Relaxed structures from a DFT study of CH3C(O)O adsorbed on Rh(211)

They can include metastable forms and reference structures, such as a clean host or a free molecule. Learned potentials proposed many of the starting structures, and made any amorphous part.

A slab (C2H3O2Rh72), relaxed in rev-vdW-DF2 with the first 36 atoms held:
79
Lattice="10.4379 0 0 -2.0876 10.227 0 0 0 25" pbc="T T F"
Rh 9.394 0.852 6
Rh 7.307 2.557 6
Rh 5.219 4.261 6
Rh 3.131 5.966 6
Rh 1.044 7.67 6
Rh -1.044 9.375 6
Rh 3.479 0 6.778
Rh 1.392 1.704 6.778
Rh -0.696 3.409 6.778
Rh 7.654 5.114 6.778
Rh 5.567 6.818 6.778
Rh 3.479 8.523 6.778
Rh 5.915 0.852 7.556
Rh 3.827 2.557 7.556
Rh 1.74 4.261 7.556
Rh -0.348 5.966 7.556
Rh 8.002 7.67 7.556
Rh 5.915 9.375 7.556
Rh 0 0 8.334
Rh 8.35 1.704 8.334
Rh 6.263 3.409 8.334
Rh 4.175 5.114 8.334
Rh 2.088 6.818 8.334
Rh 0 8.523 8.334
Rh 2.436 0.852 9.112
Rh 0.348 2.557 9.112
Rh 8.698 4.261 9.112
Rh 6.611 5.966 9.112
Rh 4.523 7.67 9.112
Rh 2.436 9.375 9.112
Rh 6.959 0 9.89
Rh 4.871 1.704 9.89
Rh 2.783 3.409 9.89
Rh 0.696 5.114 9.89
Rh -1.392 6.818 9.89
Rh 6.959 8.523 9.89
Rh 9.383 0.834 10.657
Rh 7.294 2.541 10.655
Rh 5.203 4.247 10.657
Rh 3.119 5.952 10.655
Rh 1.033 7.657 10.656
Rh -1.054 9.36 10.655
Rh 1.378 1.681 11.395
Rh 9.724 3.385 11.396
Rh 7.634 5.091 11.396
Rh 5.546 6.8 11.395
Rh 3.459 8.502 11.397
Rh 1.376 10.203 11.397
Rh 5.913 0.85 12.206
Rh 3.842 2.543 12.204
Rh 1.747 4.255 12.178
Rh -0.347 5.966 12.176
Rh 7.994 7.676 12.178
Rh 5.898 9.386 12.204
Rh 0.002 0.003 13.038
Rh 8.352 1.708 13.029
Rh 6.266 3.412 13.029
Rh 4.178 5.117 13.038
Rh 2.087 6.818 13.043
Rh 0 8.522 13.043
Rh 2.421 0.846 13.692
Rh 0.336 2.55 13.691
Rh 8.695 4.257 13.691
Rh 6.607 5.953 13.691
Rh 4.52 7.655 13.692
Rh 2.424 9.36 13.693
Rh 2.734 3.377 14.411
Rh 0.66 5.071 14.413
Rh 9.012 6.774 14.413
Rh 6.937 8.468 14.411
Rh 4.833 1.685 14.453
Rh 4.859 10.186 14.453
O 6.924 0.3 16.48
O 5.172 1.732 16.479
C 6.096 1.075 17.06
C 6.2 1.205 18.556
H 7.225 1.007 18.886
H 5.87 2.2 18.874
H 5.535 0.459 19.018

A slab (C2H3O2Rh72), relaxed in rev-vdW-DF2 with the first 36 atoms held:
79
Lattice="10.4379 0 0 -2.0876 10.227 0 0 0 25" pbc="T T F"
Rh 9.394 0.852 6
Rh 7.307 2.557 6
Rh 5.219 4.261 6
Rh 3.131 5.966 6
Rh 1.044 7.67 6
Rh -1.044 9.375 6
Rh 3.479 0 6.778
Rh 1.392 1.704 6.778
Rh -0.696 3.409 6.778
Rh 7.654 5.114 6.778
Rh 5.567 6.818 6.778
Rh 3.479 8.523 6.778
Rh 5.915 0.852 7.556
Rh 3.827 2.557 7.556
Rh 1.74 4.261 7.556
Rh -0.348 5.966 7.556
Rh 8.002 7.67 7.556
Rh 5.915 9.375 7.556
Rh 0 0 8.334
Rh 8.35 1.704 8.334
Rh 6.263 3.409 8.334
Rh 4.175 5.114 8.334
Rh 2.088 6.818 8.334
Rh 0 8.523 8.334
Rh 2.436 0.852 9.112
Rh 0.348 2.557 9.112
Rh 8.698 4.261 9.112
Rh 6.611 5.966 9.112
Rh 4.523 7.67 9.112
Rh 2.436 9.375 9.112
Rh 6.959 0 9.89
Rh 4.871 1.704 9.89
Rh 2.783 3.409 9.89
Rh 0.696 5.114 9.89
Rh -1.392 6.818 9.89
Rh 6.959 8.523 9.89
Rh 7.3 2.549 10.649
Rh 9.385 0.836 10.656
Rh 5.205 4.249 10.656
Rh 3.12 5.953 10.655
Rh 1.033 7.657 10.656
Rh -1.054 9.361 10.655
Rh 1.381 1.68 11.392
Rh 9.726 3.385 11.395
Rh 7.635 5.093 11.395
Rh 5.545 6.803 11.392
Rh 3.447 8.503 11.419
Rh 1.379 10.191 11.419
Rh 5.915 0.852 12.174
Rh 3.848 2.54 12.204
Rh 1.744 4.256 12.177
Rh -0.349 5.964 12.176
Rh 7.997 7.674 12.177
Rh 5.894 9.392 12.204
Rh 10.435 0.005 13.04
Rh 8.354 1.714 13.029
Rh 6.271 3.414 13.029
Rh 4.18 5.111 13.04
Rh 2.086 6.804 13.028
Rh -0.013 8.517 13.028
Rh 2.409 0.853 13.687
Rh 0.34 2.553 13.692
Rh 8.695 4.257 13.695
Rh 6.608 5.957 13.692
Rh 4.529 7.644 13.687
Rh 2.41 9.344 13.761
Rh 4.832 1.692 14.426
Rh 2.742 3.376 14.413
Rh 0.665 5.071 14.415
Rh 9.011 6.779 14.415
Rh 6.934 8.475 14.413
Rh 4.866 10.186 14.427
O 2.206 9.096 15.868
O 5.714 0.609 16.175
C 2.846 9.884 16.612
C 2.727 9.754 18.101
H 2.062 8.926 18.366
H 4.428 0.47 18.513
H 3.726 9.596 18.531

A slab (C2H3O2Rh72), relaxed in rev-vdW-DF2 with the first 36 atoms held:
79
Lattice="10.4379 0 0 -2.0876 10.227 0 0 0 25" pbc="T T F"
Rh 9.394 0.852 6
Rh 7.307 2.557 6
Rh 5.219 4.261 6
Rh 3.131 5.966 6
Rh 1.044 7.67 6
Rh -1.044 9.375 6
Rh 3.479 0 6.778
Rh 1.392 1.704 6.778
Rh -0.696 3.409 6.778
Rh 7.654 5.114 6.778
Rh 5.567 6.818 6.778
Rh 3.479 8.523 6.778
Rh 5.915 0.852 7.556
Rh 3.827 2.557 7.556
Rh 1.74 4.261 7.556
Rh -0.348 5.966 7.556
Rh 8.002 7.67 7.556
Rh 5.915 9.375 7.556
Rh 0 0 8.334
Rh 8.35 1.704 8.334
Rh 6.263 3.409 8.334
Rh 4.175 5.114 8.334
Rh 2.088 6.818 8.334
Rh 0 8.523 8.334
Rh 2.436 0.852 9.112
Rh 0.348 2.557 9.112
Rh 8.698 4.261 9.112
Rh 6.611 5.966 9.112
Rh 4.523 7.67 9.112
Rh 2.436 9.375 9.112
Rh 6.959 0 9.89
Rh 4.871 1.704 9.89
Rh 2.783 3.409 9.89
Rh 0.696 5.114 9.89
Rh -1.392 6.818 9.89
Rh 6.959 8.523 9.89
Rh 9.386 0.841 10.654
Rh 7.297 2.544 10.652
Rh 5.21 4.249 10.655
Rh 3.118 5.952 10.659
Rh 1.032 7.66 10.655
Rh -1.053 9.363 10.656
Rh 1.382 1.671 11.417
Rh 9.732 3.385 11.392
Rh 7.636 5.09 11.392
Rh 5.548 6.794 11.393
Rh 3.459 8.502 11.392
Rh 1.359 10.212 11.426
Rh 5.907 0.855 12.173
Rh 3.822 2.554 12.192
Rh 1.754 4.25 12.2
Rh -0.343 5.959 12.177
Rh 8.002 7.667 12.175
Rh 5.916 9.371 12.173
Rh 8.348 1.707 13.038
Rh 6.263 3.415 13.033
Rh 4.173 5.109 13.037
Rh 2.093 6.815 13.039
Rh -0.002 8.514 13.029
Rh 8.337 10.222 13.024
Rh 0.316 2.563 13.679
Rh 8.684 4.255 13.69
Rh 6.604 5.957 13.693
Rh 4.519 7.659 13.691
Rh 2.442 9.352 13.689
Rh 2.428 0.831 13.774
Rh 4.904 1.655 14.404
Rh 2.751 3.377 14.447
Rh 0.644 5.089 14.413
Rh 9.013 6.778 14.411
Rh 6.924 8.476 14.415
Rh 4.85 10.179 14.407
O 2.072 0.573 15.829
O 2.628 2.699 16.401
C 2.24 1.51 16.672
C 1.934 1.204 18.114
H 2.009 0.128 18.303
H 0.902 1.527 18.323
H 2.605 1.767 18.772
